Relaxed point defects in LaAu2Bi (P63/mmc)

Each is one defect in a periodic cell, named by the atoms that it adds and removes. Nearby atoms may have rearranged, and its site needn't be the most stable one. Unless it was free, the lattice is the bulk crystal's, which may come from another functional.

One Bi vacancy (Au24Bi11La12), relaxed in r2SCAN+rVV10:
47
Lattice="4.9122 8.5081 0 -2.4561 -4.2541 -9.5303 -7.3682 12.7622 0" pbc="T T T"
Bi -2.41 4.261 -9.521
Bi -0.003 8.469 -9.517
Au -7.689 9.746 -8.755
Au -4.92 14.543 -8.756
Au 0.326 5.491 -8.718
Au -2.501 9.932 -8.572
Au -2.489 1.429 -8.53
Au -4.86 5.671 -8.522
La -4.992 11.4 -7.274
La -2.369 7.061 -7.197
La -2.438 -1.361 -7.089
La -4.949 2.847 -7.144
La -0.053 2.805 -7.089
La -7.313 7.052 -7.127
Au 0.037 5.66 -5.895
Au -7.353 9.923 -5.937
Au -4.932 14.187 -5.937
Au -2.472 9.905 -5.8
Au -2.519 1.453 -5.728
Au -4.844 5.67 -5.726
Bi -0.002 -0.003 -4.757
Bi 2.458 4.257 -4.774
Bi -4.894 8.557 -4.792
Bi -2.525 12.734 -4.817
Bi -2.387 4.282 -4.714
Bi -0.018 8.459 -4.738
Au -0.068 11.346 -3.805
Au -2.393 15.564 -3.803
Au -2.44 7.111 -3.73
Au 0.02 2.829 -3.593
Au 2.441 7.093 -3.593
Au -4.949 11.356 -3.635
La 2.401 9.964 -2.403
La -4.859 14.211 -2.442
La 0.037 14.169 -2.387
La -2.474 18.377 -2.442
La 0.08 5.616 -2.256
La -2.543 9.955 -2.334
Au -2.411 7.085 -0.959
Au -0.052 11.345 -1.008
Au -2.423 15.588 -1.001
Au 0.008 2.473 -0.775
Au 2.776 7.27 -0.775
Au -5.238 11.526 -0.812
Bi 2.456 4.254 0
Bi -4.909 8.547 -0.014
Bi -2.502 12.755 -0.01
